Relaxed crystal structures

La5ThTaO12 (P1), no spin, relaxed in r2SCAN:
{"group": "P1", "cell": {"a": 6.793, "b": 6.809, "c": 6.805, "alpha": 98.87, "beta": 98.16, "gamma": 98.62}, "sites": [["Ta", "1a", -0.0016, -0.0022, 0.0011], ["Th", "1a", 0.7018, 0.8609, 0.3927], ["La", "1a", 0.3933, 0.6996, 0.8571], ["La", "1a", 0.8606, 0.395, 0.704], ["La", "1a", 0.2984, 0.1399, 0.6068], ["La", "1a", 0.6056, 0.3, 0.1377], ["La", "1a", 0.1413, 0.6028, 0.2979], ["O", "1a", 0.4505, 0.6058, 0.1808], ["O", "1a", 0.1756, 0.4389, 0.5882], ["O", "1a", 0.5997, 0.1685, 0.437], ["O", "1a", 0.5554, 0.4041, 0.8205], ["O", "1a", 0.8192, 0.57, 0.411], ["O", "1a", 0.4205, 0.8236, 0.5568], ["O", "1a", 0.9213, 0.0237, 0.7081], ["O", "1a", 0.7061, 0.9341, 0.0471], ["O", "1a", 0.0354, 0.7096, 0.9351], ["O", "1a", 0.0565, 0.9595, 0.2939], ["O", "1a", 0.2844, 0.0702, 0.9656], ["O", "1a", 0.9622, 0.2892, 0.0654]]}
